Relaxed structures from a DFT study of a free-standing (0001) film of 4 cation layers cut from wurtzite (P63mc) ZnO; 2×2 cell, with 2 × (F⁻ added on the positive face and H⁺ added on the negative face) per 36 Å² cell

They can include metastable forms, forms that only their symmetry keeps from distorting, and reference structures, such as a clean host or a free molecule. Many lattices were held, and may come from another functional. Learned potentials proposed many of the starting structures, and made any amorphous part.

A film (2 F, 2 H, 16 O and 16 Zn atoms), relaxed in r2SCAN+rVV10:
36
Lattice="6.4613 0 0 3.2307 5.5957 0 0 0 24.6" pbc="T T F"
H 3.252 1.897 6.981
H 8.094 4.66 7.011
O 3.23 1.87 7.944
O 6.472 1.881 7.91
O 4.854 4.667 7.97
O 8.077 4.664 7.974
Zn 1.504 0.883 8.527
Zn 4.953 1.007 8.596
Zn 6.356 3.663 8.559
Zn 3.33 3.781 8.634
O 4.824 0.936 10.531
O 1.609 0.951 10.521
O 3.207 3.704 10.571
O 6.456 3.711 10.559
Zn 4.846 4.688 11.146
Zn 3.206 1.827 11.237
Zn 6.46 1.843 11.216
Zn 8.05 4.672 11.178
O 4.836 4.71 13.11
O 8.067 4.709 13.13
O 3.222 1.82 13.202
O 6.45 1.819 13.19
Zn 3.226 3.733 13.667
Zn 6.447 3.729 13.664
Zn 1.603 0.925 13.928
Zn 4.839 0.929 13.934
O 3.22 3.762 15.599
O 6.447 3.761 15.596
O 1.602 0.898 15.938
O 4.834 0.898 15.943
Zn 4.834 4.577 16.281
Zn 8.063 4.576 16.275
Zn 3.217 2.015 16.523
Zn 6.448 2.015 16.525
F 4.834 2.989 17.619
F 8.063 2.986 17.616
